Relaxed structures: F-43m NiMnSb(100) on P41212 TeO2(101)

5 cells of NiMnSb(100) on 2 of TeO2(101), with [031] along [10-1]; the film is strained by +3.0% and −3.2% in the plane and +0.1% along its normal. The learned potential PET-MAD placed the film on the substrate, for up to three pairs of terminations. DFT then relaxed up to 6 Å on each side of the interface, with the rest of the substrate held and the rest of the film rigid, and the same atoms of each slab alone.

The strained slab of F-43m NiMnSb(100) alone (20 Mn, 20 Ni and 20 Sb atoms), relaxed in r2SCAN+rVV10:
60
Lattice="0 8.9761 0 -9.5518 0 0 0 0 24" pbc="T T F"
Ni -8.664 0.87 6.982
Ni -2.933 2.665 6.982
Ni -6.754 4.46 6.982
Ni -1.023 6.255 6.982
Ni -4.844 8.051 6.982
Sb -3.888 0.87 8.292
Mn -1.023 1.767 8.327
Sb -7.709 2.665 8.292
Mn -4.844 3.563 8.327
Sb -1.978 4.46 8.292
Mn -8.664 5.358 8.327
Sb -5.799 6.255 8.292
Mn -2.933 7.153 8.327
Sb -0.068 8.051 8.292
Mn -6.754 8.948 8.327
Ni -5.799 1.767 9.787
Ni -0.068 3.562 9.787
Ni -3.888 5.358 9.787
Ni -7.709 7.153 9.787
Ni -1.978 8.948 9.787
Mn -3.889 0.869 11.209
Mn -7.71 2.664 11.209
Mn -1.979 4.46 11.209
Mn -5.799 6.255 11.209
Mn -0.068 8.05 11.209
Sb -1.023 1.767 11.307
Sb -4.844 3.562 11.307
Sb -8.665 5.357 11.307
Sb -2.933 7.153 11.307
Sb -6.754 8.948 11.307
Ni -8.665 0.869 12.734
Ni -2.933 2.664 12.734
Ni -6.754 4.459 12.734
Ni -1.023 6.254 12.734
Ni -4.844 8.05 12.734
Sb -3.889 0.869 14.203
Mn -1.023 1.766 14.203
Sb -7.709 2.664 14.203
Mn -4.844 3.562 14.203
Sb -1.978 4.459 14.203
Mn -8.665 5.357 14.203
Sb -5.799 6.254 14.203
Mn -2.933 7.152 14.203
Sb -0.068 8.05 14.203
Mn -6.754 8.947 14.203
Ni -5.799 1.766 15.672
Ni -0.068 3.562 15.672
Ni -3.889 5.357 15.672
Ni -7.709 7.152 15.672
Ni -1.978 8.947 15.672
Mn -3.889 0.869 17.14
Sb -1.023 1.766 17.14
Mn -7.709 2.664 17.14
Sb -4.844 3.562 17.14
Mn -1.978 4.459 17.14
Sb -8.665 5.357 17.14
Mn -5.799 6.254 17.14
Sb -2.933 7.152 17.14
Mn -0.068 8.05 17.14
Sb -6.754 8.947 17.14

The interface (20 Mn, 20 Ni, 80 O, 20 Sb and 40 Te atoms), relaxed in r2SCAN+rVV10:
180
Lattice="0 8.9761 0 -9.5518 0 0 0 0 44.8" pbc="T T F"
O -5.684 0.232 6.531
O -0.908 0.232 6.531
Te -4.819 7.467 6.633
Te -0.043 7.467 6.633
O -8.831 5.413 6.774
O -4.055 5.413 6.774
O -5.524 2.971 7.032
O -0.748 2.971 7.032
Te -6.876 1.696 7.361
Te -2.1 1.696 7.361
O -6.179 6.709 7.711
O -1.404 6.709 7.711
O -8.517 8.15 8.12
O -3.741 8.15 8.12
Te -9.382 4.393 8.256
Te -4.606 4.393 8.256
O -7.988 3.124 8.512
O -3.212 3.124 8.512
O -6.44 1.051 9.099
O -1.664 1.051 9.099
O -7.931 5.573 9.403
O -3.155 5.573 9.403
Te -7.28 7.318 9.394
Te -2.504 7.318 9.394
Te -4.866 1.395 10.543
Te -0.091 1.395 10.543
O -8.893 7.744 10.704
O -4.117 7.744 10.704
O -5.422 3.183 10.755
O -0.646 3.183 10.755
O -5.924 5.796 11.262
O -1.148 5.796 11.262
Te -7.055 4.29 11.564
Te -2.279 4.29 11.564
O -6.008 0.507 11.767
O -1.233 0.507 11.767
O -8.396 1.86 12.187
O -3.62 1.86 12.187
Te -9.443 7.053 12.39
Te -4.667 7.053 12.39
O -8.319 5.567 12.677
O -3.543 5.567 12.677
O -7.82 8.14 13.201
O -3.044 8.14 13.201
O -6.507 3.693 13.266
O -1.731 3.693 13.266
Te -7.273 0.957 13.401
Te -2.497 0.957 13.401
Te -4.885 3.952 14.597
Te -0.109 3.952 14.597
O -8.895 1.215 14.732
O -4.119 1.215 14.732
O -5.432 5.744 14.797
O -0.656 5.744 14.797
O -5.931 8.317 15.321
O -1.155 8.317 15.321
Te -7.055 6.831 15.608
Te -2.279 6.831 15.608
O -6.008 3.049 15.811
O -1.233 3.049 15.811
O -8.396 4.401 16.231
O -3.62 4.401 16.231
Te -9.443 0.618 16.434
Te -4.667 0.618 16.434
O -8.319 8.109 16.721
O -3.543 8.109 16.721
O -7.82 1.705 17.244
O -3.044 1.705 17.244
O -6.507 6.234 17.31
O -1.731 6.234 17.31
Te -7.273 3.498 17.445
Te -2.497 3.498 17.445
Te -4.885 6.493 18.641
Te -0.109 6.493 18.641
O -8.895 3.756 18.776
O -4.119 3.756 18.776
O -5.432 8.285 18.841
O -0.656 8.285 18.841
O -5.931 1.882 19.364
O -1.155 1.882 19.364
Te -7.055 0.396 19.652
Te -2.279 0.396 19.652
O -6.008 5.59 19.855
O -1.233 5.59 19.855
O -8.396 6.942 20.275
O -3.62 6.942 20.275
Te -9.452 3.166 20.502
Te -4.658 3.151 20.487
O -3.527 1.662 20.741
O -8.338 1.664 20.794
O -1.665 8.662 21.291
O -7.845 4.267 21.362
O -3.102 4.282 21.358
O -6.425 8.854 21.382
Te -7.248 6.043 21.501
Te -2.469 6.054 21.482
O -1.049 1.926 22.613
Te -0.299 0.227 22.698
Te -4.866 0.121 22.755
O -5.195 2.012 22.925
O -4.138 6.499 22.94
O -8.572 6.411 23.133
O -1.158 4.646 23.388
O -5.9 4.52 23.489
O -1.552 7.943 23.669
Te -6.722 2.867 24.024
Te -2.356 3.329 23.997
O -5.955 8.426 24.057
O -3.357 0.853 24.541
Te -4.873 5.927 24.557
O -0.091 0.787 24.665
O -8.403 3.873 24.667
Te -9.191 5.581 24.706
O -3.472 4.726 25.015
Te -2.142 8.709 25.354
O -5.802 2.841 25.666
O -1.557 3.11 25.703
O -7.676 6.145 25.875
O -3.455 7.356 25.872
Te -8.203 0.708 26.081
Mn -1.972 3.84 27.435
Mn -5.62 2.143 27.453
Mn -7.522 5.716 27.675
Mn -3.789 7.432 27.821
Sb -8.65 3.04 28.025
Mn -0.27 0.121 28.115
Sb -4.717 4.765 28.099
Sb -0.9 6.449 28.101
Sb -2.905 1.26 28.169
Sb -6.539 8.293 28.161
Ni -6.665 3.817 29.389
Ni -4.73 0.296 29.525
Ni -0.916 2.105 29.488
Ni -2.816 5.627 29.481
Ni -8.53 7.422 29.506
Mn -8.548 2.954 30.908
Mn -4.75 4.748 30.911
Sb -7.569 5.625 30.935
Mn -0.897 6.548 30.927
Sb -3.754 7.45 30.949
Sb -9.498 0.271 30.978
Mn -2.814 1.186 30.964
Sb -5.705 2.08 30.955
Sb -1.872 3.869 30.986
Mn -6.643 8.351 30.957
Ni -7.595 1.177 32.429
Ni -3.784 2.968 32.432
Ni -9.488 4.759 32.417
Ni -5.674 6.556 32.412
Ni -1.857 8.35 32.422
Mn -9.501 0.274 33.893
Sb -2.815 1.172 33.893
Mn -5.681 2.069 33.893
Sb -8.546 2.967 33.893
Mn -1.86 3.864 33.893
Sb -4.725 4.762 33.893
Mn -7.591 5.66 33.893
Sb -0.905 6.557 33.893
Mn -3.77 7.455 33.893
Sb -6.636 8.352 33.893
Ni -4.725 0.274 35.362
Ni -0.905 2.069 35.362
Ni -6.636 3.864 35.362
Ni -2.815 5.66 35.362
Ni -8.546 7.455 35.362
Sb -9.501 0.274 36.831
Mn -2.815 1.172 36.831
Sb -5.681 2.069 36.831
Mn -8.546 2.967 36.831
Sb -1.86 3.864 36.831
Mn -4.725 4.762 36.831
Sb -7.591 5.66 36.831
Mn -0.905 6.557 36.831
Sb -3.77 7.455 36.831
Mn -6.636 8.352 36.831
Ni -7.591 1.172 38.299
Ni -3.77 2.967 38.299
Ni -9.501 4.762 38.299
Ni -5.681 6.557 38.299
Ni -1.86 8.352 38.299

The strained slab of F-43m NiMnSb(100) alone (20 Mn, 20 Ni and 20 Sb atoms), relaxed in r2SCAN+rVV10:
60
Lattice="0 8.9761 0 -9.5518 0 0 0 0 24" pbc="T T F"
Sb -2.792 1.231 6.811
Sb -8.524 3.026 6.811
Sb -4.703 4.822 6.811
Sb -0.882 6.617 6.811
Sb -6.613 8.412 6.811
Mn -9.478 0.334 6.887
Mn -5.658 2.129 6.887
Mn -1.837 3.924 6.887
Mn -7.568 5.719 6.887
Mn -3.747 7.515 6.887
Ni -4.703 0.334 8.33
Ni -0.882 2.129 8.33
Ni -6.613 3.924 8.33
Ni -2.793 5.719 8.33
Ni -8.524 7.514 8.33
Mn -2.793 1.231 9.718
Mn -8.524 3.027 9.718
Mn -4.703 4.822 9.718
Mn -0.882 6.617 9.718
Mn -6.613 8.412 9.718
Sb -9.479 0.334 9.844
Sb -5.658 2.129 9.844
Sb -1.837 3.924 9.844
Sb -7.568 5.719 9.844
Sb -3.748 7.515 9.844
Ni -7.568 1.232 11.262
Ni -3.748 3.027 11.262
Ni -9.479 4.822 11.262
Ni -5.658 6.617 11.262
Ni -1.837 8.412 11.262
Mn -9.479 0.334 12.734
Sb -2.793 1.232 12.734
Mn -5.658 2.129 12.734
Sb -8.524 3.027 12.734
Mn -1.837 3.924 12.734
Sb -4.703 4.822 12.734
Mn -7.568 5.72 12.734
Sb -0.882 6.617 12.734
Mn -3.748 7.515 12.734
Sb -6.613 8.412 12.734
Ni -4.703 0.334 14.203
Ni -0.882 2.129 14.203
Ni -6.613 3.924 14.203
Ni -2.793 5.72 14.203
Ni -8.524 7.515 14.203
Sb -9.479 0.334 15.672
Mn -2.793 1.232 15.672
Sb -5.658 2.129 15.672
Mn -8.524 3.027 15.672
Sb -1.837 3.924 15.672
Mn -4.703 4.822 15.672
Sb -7.568 5.72 15.672
Mn -0.882 6.617 15.672
Sb -3.748 7.515 15.672
Mn -6.613 8.412 15.672
Ni -7.568 1.232 17.14
Ni -3.748 3.027 17.14
Ni -9.479 4.822 17.14
Ni -5.658 6.617 17.14
Ni -1.837 8.412 17.14
